Relaxed point defects in GaAl6Cu7O14 (C2/m)

Each is one defect in a periodic cell, named by the atoms that it adds and removes. Nearby atoms may have rearranged, and its site needn't be the most stable one. Unless it was free, the lattice is the bulk crystal's, which may come from another functional.

N in place of one O atom (Al72Cu84Ga12NO167, charge -1), relaxed in r2SCAN:
336
Lattice="3.3035 8.5833 -11.3135 -3.3035 8.5833 11.3135 17.3655 -1.4306 0.0047" pbc="T T T"
Ga 3.289 8.624 -11.231
O 12.397 7.15 -10.355
O 17.286 7.128 -10.375
O 5.094 8.573 -10.301
O 9.947 8.582 -10.346
Cu 14.849 5.727 -8.5
Cu 19.831 5.716 -8.476
Cu 7.475 7.15 -8.473
Cu 12.394 7.15 -8.49
Cu 17.317 7.149 -8.513
Cu 9.928 8.586 -8.48
Cu 14.848 8.587 -8.499
Cu 2.488 10.011 -8.474
Cu 7.476 10.011 -8.474
Cu 5.03 8.589 -8.447
O 17.287 4.29 -6.652
O 12.379 4.291 -6.624
O 5.003 5.722 -6.59
O 9.922 5.722 -6.613
O 14.836 5.723 -6.634
O 2.566 7.153 -6.629
O 7.463 7.152 -6.605
O 12.379 7.153 -6.624
O 17.287 7.153 -6.65
O 5.003 8.584 -6.582
O 9.922 8.583 -6.614
O 14.836 8.584 -6.632
O 2.569 10.014 -6.612
O 7.463 10.013 -6.604
O 12.379 10.013 -6.624
O 17.287 10.014 -6.649
O 5.003 11.445 -6.582
O 9.921 11.445 -6.614
Al 9.105 4.292 -5.651
Al 14.023 4.292 -5.672
Ga 1.652 5.722 -5.652
Al 11.564 5.722 -5.661
Al 16.482 5.723 -5.681
Al 9.105 7.153 -5.651
Al 14.022 7.153 -5.672
Ga 1.652 8.586 -5.651
Al 11.564 8.583 -5.662
Al 16.482 8.583 -5.679
Al 9.104 10.014 -5.652
Al 14.022 10.014 -5.671
Ga 1.653 11.443 -5.651
Al 11.564 11.444 -5.662
Al 16.481 11.444 -5.681
Al 4.187 4.293 -5.63
Al 6.647 5.722 -5.641
Al 4.187 7.153 -5.626
Al 6.647 8.582 -5.639
Al 4.185 10.014 -5.62
Al 6.647 11.445 -5.64
O 13.206 2.862 -4.709
O 18.103 2.86 -4.664
O 5.834 4.29 -4.68
O 10.748 4.291 -4.699
O 15.666 4.292 -4.721
O 3.385 5.72 -4.651
O 8.29 5.722 -4.688
O 13.205 5.722 -4.708
O 18.101 5.722 -4.669
O 5.835 7.15 -4.676
O 10.747 7.152 -4.699
O 15.663 7.152 -4.718
O 8.291 8.583 -4.687
O 13.205 8.583 -4.707
O 18.096 8.584 -4.663
O 5.835 10.013 -4.674
O 10.748 10.014 -4.699
O 15.663 10.014 -4.718
O 8.291 11.445 -4.687
O 13.205 11.445 -4.708
O 18.101 11.446 -4.669
O 5.835 12.878 -4.676
O 3.388 8.578 -4.643
O 3.388 11.451 -4.643
Cu 15.645 1.439 -2.857
Cu 15.651 4.295 -2.859
Cu 15.652 7.152 -2.856
Cu 15.652 10.011 -2.856
Cu 15.651 12.869 -2.858
Cu 10.743 1.429 -2.831
Cu 18.182 2.841 -2.807
Cu 3.368 2.865 -2.8
Cu 8.276 2.865 -2.822
Cu 13.193 2.869 -2.843
Cu 5.824 4.289 -2.815
Cu 10.741 4.291 -2.833
Cu 3.359 5.721 -2.794
Cu 8.275 5.726 -2.822
Cu 13.194 5.728 -2.842
Cu 0.824 7.148 -2.826
Cu 5.822 7.148 -2.812
Cu 10.741 7.151 -2.833
Cu 3.362 8.582 -2.79
Cu 8.275 8.586 -2.822
Cu 13.194 8.586 -2.841
Cu 18.187 8.583 -2.818
Cu 5.822 10.01 -2.811
Cu 10.741 10.011 -2.833
Cu 3.362 11.448 -2.79
Cu 8.274 11.446 -2.822
Cu 13.194 11.444 -2.842
Cu 18.189 11.449 -2.821
Cu 5.822 12.873 -2.812
Cu 10.741 12.871 -2.833
Cu 3.359 14.31 -2.794
Cu 8.276 14.307 -2.822
O 13.179 0 -0.971
O 0.963 1.432 -0.998
O 5.823 1.431 -0.953
O 10.723 1.432 -0.967
O 15.606 1.457 -1.016
O 8.271 2.865 -0.958
O 13.169 2.875 -0.982
O 0.905 4.273 -0.96
O 5.818 4.296 -0.951
O 10.723 4.298 -0.968
O 15.625 4.309 -1.006
O 8.269 5.727 -0.957
O 13.178 5.731 -0.978
O 0.914 7.153 -0.98
O 10.724 7.156 -0.968
O 15.63 7.157 -0.999
O 8.267 8.584 -0.957
O 13.181 8.584 -0.977
O 0.913 10.014 -0.977
O 10.724 10.011 -0.968
O 15.63 10.009 -0.999
O 8.266 11.442 -0.957
O 13.178 11.436 -0.978
O 0.914 12.875 -0.979
O 10.721 12.868 -0.968
O 15.626 12.858 -1.005
O 8.269 14.302 -0.957
O 13.169 14.292 -0.982
O 5.818 15.732 -0.95
O 0.904 15.755 -0.96
O 3.373 2.868 -0.942
O 3.351 5.725 -0.933
O 5.811 7.155 -0.948
O 3.35 8.585 -0.93
O 5.809 10.013 -0.947
O 3.35 11.443 -0.93
O 5.811 12.872 -0.948
O 3.351 14.304 -0.933
Al 5.001 -0.001 0.014
Al 9.912 -0.001 -0.004
Al 14.854 0 0.014
Al 2.541 1.431 0.019
Al 7.456 1.431 0.005
Al 12.371 1.431 -0.016
Al 5.001 2.862 0.013
Al 9.912 2.863 -0.005
Al 14.827 2.861 -0.031
Al 2.535 4.286 0.027
Al 7.455 4.294 0.005
Al 12.368 4.295 -0.015
Ga 17.362 4.284 -0.001
Al 4.996 5.722 0.016
Al 9.911 5.724 -0.004
Al 14.827 5.723 -0.025
Al 2.533 7.151 0.03
Al 7.452 7.154 0.007
Al 12.368 7.154 -0.015
Ga 17.363 7.151 0.005
Al 4.994 8.583 0.019
Al 9.91 8.583 -0.004
Al 14.828 8.583 -0.024
Al 2.533 10.014 0.03
Al 7.451 10.014 0.007
Al 12.368 10.013 -0.014
Ga 17.363 10.015 0.006
Al 4.994 11.444 0.018
Al 9.91 11.443 -0.005
Al 14.827 11.443 -0.025
Al 2.534 12.877 0.03
Al 7.452 12.874 0.007
Al 12.367 12.872 -0.015
Ga 17.363 12.882 0.003
Al 4.996 14.306 0.016
Al 9.911 14.303 -0.004
Al 14.828 14.306 -0.03
Al 2.535 15.743 0.026
Al 7.455 15.735 0.006
Al 12.371 15.736 -0.017
Ga -0.014 2.824 0.086
O 13.983 1.456 0.939
O 11.544 2.868 0.949
O 14.005 4.303 0.935
O 11.55 5.727 0.95
O 14.011 7.156 0.937
O 14.011 10.011 0.937
O 11.549 11.44 0.95
O 14.005 12.864 0.935
O 11.544 14.299 0.949
O 11.543 0 0.951
N 16.461 0.001 1.037
O 4.2 1.431 0.973
O 9.094 1.432 0.958
O 1.791 2.872 1.013
O 6.643 2.864 0.967
O 16.431 2.913 0.991
O 4.194 4.299 0.976
O 9.094 4.296 0.959
O 1.737 5.729 1.003
O 6.64 5.726 0.97
O 16.449 5.733 0.982
O 4.182 7.155 0.979
O 9.094 7.155 0.959
O 1.731 8.585 1.003
O 6.637 8.584 0.97
O 11.551 8.584 0.95
O 16.449 8.583 0.984
O 4.18 10.014 0.98
O 9.093 10.013 0.959
O 1.732 11.443 1.003
O 6.636 11.443 0.97
O 16.449 11.433 0.984
O 4.182 12.873 0.978
O 9.092 12.871 0.959
O 1.737 14.3 1.003
O 6.64 14.302 0.97
O 16.431 14.255 0.991
O 4.194 15.729 0.976
Cu 9.09 1.429 2.823
Cu 14.014 1.433 2.801
Cu 6.624 2.864 2.833
Cu 11.545 2.863 2.813
Cu 16.527 2.868 2.837
Cu 4.172 4.289 2.841
Cu 9.09 4.29 2.823
Cu 14.004 4.291 2.799
Cu 6.624 5.726 2.835
Cu 11.544 5.726 2.815
Cu 16.538 5.722 2.831
Cu 4.17 7.148 2.843
Cu 9.09 7.151 2.825
Cu 14.004 7.151 2.8
Cu 6.623 8.586 2.836
Cu 11.543 8.587 2.816
Cu 16.538 8.584 2.832
Cu 4.169 10.011 2.844
Cu 9.09 10.011 2.824
Cu 14.005 10.013 2.8
Cu 6.623 11.447 2.835
Cu 11.544 11.448 2.815
Cu 16.537 11.446 2.831
Cu 4.17 12.873 2.842
Cu 9.09 12.872 2.824
Cu 14.004 12.873 2.799
Cu 6.624 14.307 2.834
Cu 1.728 2.858 2.867
Cu 1.707 5.723 2.859
Cu 1.708 8.585 2.859
Cu 1.708 11.447 2.859
Cu 1.707 14.308 2.859
O 11.532 2.861 4.68
O -0.738 4.293 4.684
O 4.16 4.292 4.709
O 9.075 4.292 4.689
O 13.983 4.293 4.661
O 1.699 5.723 4.723
O 6.618 5.723 4.7
O 11.533 5.722 4.68
O -0.739 7.154 4.677
O 4.16 7.153 4.709
O 9.076 7.153 4.69
O 13.983 7.152 4.659
O 1.7 8.583 4.721
O 6.618 8.584 4.701
O 11.533 8.584 4.68
O -0.737 10.015 4.675
O 4.16 10.014 4.709
O 9.077 10.013 4.69
O 13.983 10.015 4.659
O 1.699 11.445 4.721
O 6.618 11.445 4.7
O 11.533 11.445 4.679
O -0.739 12.876 4.678
O 4.16 12.875 4.708
Al 10.719 4.292 5.641
Al 13.179 5.723 5.635
Al 10.72 7.153 5.643
Al 13.178 8.583 5.634
Al 10.72 10.014 5.644
Al 13.179 11.444 5.635
Al 0.883 4.293 5.688
Al 5.801 4.292 5.662
Ga -1.651 5.724 5.661
Al 3.343 5.722 5.673
Al 8.261 5.722 5.653
Al 0.883 7.153 5.683
Al 5.802 7.153 5.664
Ga -1.653 8.585 5.659
Al 3.344 8.583 5.672
Al 8.261 8.583 5.654
Al 0.883 10.014 5.681
Al 5.802 10.014 5.663
Ga -1.652 11.446 5.659
Al 3.344 11.445 5.671
Al 8.261 11.444 5.652
O 7.444 4.291 6.615
O 12.362 4.292 6.592
O 4.987 5.723 6.626
O 9.902 5.722 6.604
O 14.799 5.724 6.65
O 2.53 7.154 6.634
O 7.444 7.153 6.616
O 12.363 7.154 6.593
O 4.986 8.584 6.626
O 9.903 8.584 6.608
O 14.798 8.584 6.64
O 2.53 10.014 6.632
O 7.444 10.014 6.616
O 12.363 10.014 6.592
O 4.986 11.444 6.625
O 0.082 5.727 6.662
O 0.082 8.585 6.655
O 0.082 11.445 6.655
Cu 9.889 5.72 8.47
Cu 14.878 5.741 8.507
Cu 7.439 7.15 8.482
Cu 12.342 7.141 8.456
Cu 2.52 7.15 8.499
Cu 0.065 8.585 8.513
Cu 4.973 8.586 8.492
Cu 9.897 8.586 8.479
Cu -2.46 10.013 8.486
Cu 2.522 10.011 8.497
O 7.419 7.15 10.346
O 12.302 7.126 10.298
O 0.069 8.578 10.372
O 4.967 8.582 10.356
